Relaxed surfaces of HfN (R-3m)

Miller indices refer to the conventional cell with roughly a = 3.2 Å, c = 40.5 Å. A slab's termination, or an adsorbate's site, needn't be the most stable one. Unless it was free, the lattice is the bulk crystal's, which may come from another functional.

A (01-12) slab (20 Hf and 20 N atoms), relaxed in r2SCAN:
40
Lattice="3.1547 0 0 0 13.6037 0 0 0 26.015" pbc="T T F"
Hf 0 2.097 7.72
N 1.577 0.581 8.118
Hf 0 7.514 8.461
N 1.577 3.328 8.557
N 1.577 6.078 8.907
Hf 0 12.952 9.019
N 1.577 8.799 9.274
Hf 0 4.624 9.579
N 1.577 11.559 9.653
Hf 1.577 1.807 10.262
Hf 0 10.016 10.289
N 0 0.264 10.916
Hf 1.577 7.17 10.96
N 0 3.013 11.299
N 0 5.692 11.638
Hf 1.577 12.488 11.686
N 0 8.412 12.014
N 0 11.121 12.346
Hf 1.577 4.255 12.358
Hf 0 1.418 12.95
Hf 1.577 9.625 13.065
Hf 0 6.789 13.657
N 1.577 13.526 13.669
N 1.577 2.631 14.001
Hf 0 12.159 14.329
N 1.577 5.351 14.377
N 1.577 8.03 14.716
Hf 0 3.873 15.055
N 1.577 10.78 15.099
Hf 1.577 1.027 15.726
Hf 0 9.236 15.754
Hf 1.577 6.419 16.436
N 0 13.088 16.362
N 0 2.244 16.741
Hf 1.577 11.695 16.996
N 0 4.965 17.108
N 0 7.716 17.458
Hf 1.577 3.529 17.554
N 0 10.463 17.898
Hf 1.577 8.946 18.295

A (01-15) slab (20 Hf and 20 N atoms), relaxed in r2SCAN with the first 15 atoms held:
40
Lattice="3.1547 0 0 1.5773 14.2294 0 0 0 25.3594" pbc="T T F"
Hf 3.155 9.858 10.957
N 1.577 8.361 11.412
N 1.577 13.97 11.384
Hf 1.577 3.875 11.82
Hf 3.155 6.738 11.826
N 3.155 2.306 12.251
Hf 1.577 0.738 12.683
Hf 1.577 12.104 12.677
N 3.155 4.873 13.118
N 3.155 10.481 13.09
Hf 1.577 8.984 13.545
N 3.155 7.487 14.001
N 3.155 13.095 13.973
Hf 3.155 3 14.408
Hf 1.577 5.864 14.414
Hf 1.577 13.765 7.706
N 3.155 12.199 7.798
N 3.155 6.48 8.192
Hf 1.577 10.791 8.425
N 1.577 0.597 8.769
N 3.155 9.302 8.774
Hf 1.577 7.54 9.049
Hf 3.155 4.807 9.343
N 1.577 3.263 9.598
Hf 3.155 1.69 9.998
Hf 3.155 12.974 10.126
N 1.577 5.811 10.538
N 1.577 11.332 10.464
N 1.577 1.459 14.856
Hf 1.577 14.108 15.241
Hf 3.155 11.161 15.363
N 1.577 4.021 15.67
N 1.577 9.518 15.721
Hf 3.155 7.994 16.068
N 1.577 12.211 16.592
N 1.577 6.598 16.726
Hf 3.155 4.981 16.835
Hf 1.577 2.098 16.956
N 3.155 0.637 17.527
Hf 3.155 13.324 17.64

A (10-11) slab (20 Hf and 20 N atoms), relaxed in r2SCAN with the first 16 atoms held:
40
Lattice="3.1547 0 0 -1.5773 13.512 0 0 0 26.5341" pbc="T T F"
Hf 1.577 0.184 11.22
Hf 0 8.315 11.584
Hf 0 2.917 11.948
N 1.577 12.487 12.215
N 1.577 9.735 12.401
N 1.577 7.032 12.583
N 1.577 4.33 12.766
N 1.577 1.577 12.952
Hf 0 11.147 13.218
Hf 0 5.749 13.583
Hf 0 0.368 13.946
Hf 1.577 8.499 14.309
Hf 1.577 3.102 14.674
N 0 12.672 14.94
N 0 9.919 15.126
N 0 7.216 15.309
N 1.577 1.348 7.791
Hf 0 0.196 8.452
Hf 1.577 8.173 9.078
Hf 1.578 2.736 9.33
N 0 12.392 9.471
N 0 9.59 9.631
N 0 6.842 9.815
N 0 4.098 9.961
N 0 1.366 10.197
Hf 1.577 10.989 10.389
Hf 1.577 5.547 10.748
N 0 4.492 15.47
N 0 1.752 15.666
Hf 1.577 11.331 15.912
Hf 1.577 5.906 16.278
Hf 1.577 0.577 16.749
Hf 0 8.696 17.127
Hf 0 3.361 17.345
N 1.577 12.908 17.723
N 1.577 10.135 17.882
N 1.577 7.359 18.056
N 1.577 4.582 18.285
Hf 0 11.517 18.439
Hf 0 6.045 18.805

A (01-18) slab (25 Hf and 25 N atoms), relaxed in r2SCAN:
50
Lattice="3.1547 0 0 0 15.3238 0 0 0 26.8454" pbc="T T F"
N 0 4.661 7.747
N 0 10.437 8.288
N 1.577 1.201 8.509
Hf 1.577 12.058 8.469
Hf 0 2.81 8.587
Hf 1.577 5.574 8.749
Hf 1.577 8.941 8.672
N 0 7.381 8.755
Hf 0 14.975 8.817
N 0 12.803 9.767
N 1.577 3.579 9.932
Hf 0 10.749 10.717
N 1.577 9.071 10.767
Hf 1.577 1.477 10.91
Hf 0 7.509 10.993
N 0 15.207 10.981
N 1.577 5.984 11.159
Hf 1.577 13.579 11.173
Hf 0 4.309 11.386
N 1.577 11.501 12.158
N 0 2.269 12.326
Hf 1.577 9.431 13.049
N 0 7.765 13.22
Hf 0 0.175 13.253
Hf 1.577 6.232 13.423
N 1.577 13.894 13.423
N 0 4.698 13.625
Hf 0 12.288 13.592
Hf 1.577 3.032 13.796
N 0 10.195 14.519
N 1.577 0.962 14.688
Hf 0 8.155 15.46
N 1.577 6.479 15.687
Hf 1.577 14.209 15.672
Hf 0 4.954 15.852
Hf 1.577 10.986 15.935
N 0 12.58 15.864
Hf 0 1.714 16.128
N 1.577 3.392 16.078
N 1.577 8.885 16.914
N 0 14.984 17.078
Hf 0 12.812 18.029
N 0 5.083 18.09
Hf 1.577 6.89 18.096
Hf 1.577 3.523 18.174
Hf 0 9.653 18.258
N 1.577 11.262 18.337
Hf 1.577 0.406 18.376
N 0 2.026 18.557
N 0 7.802 19.098
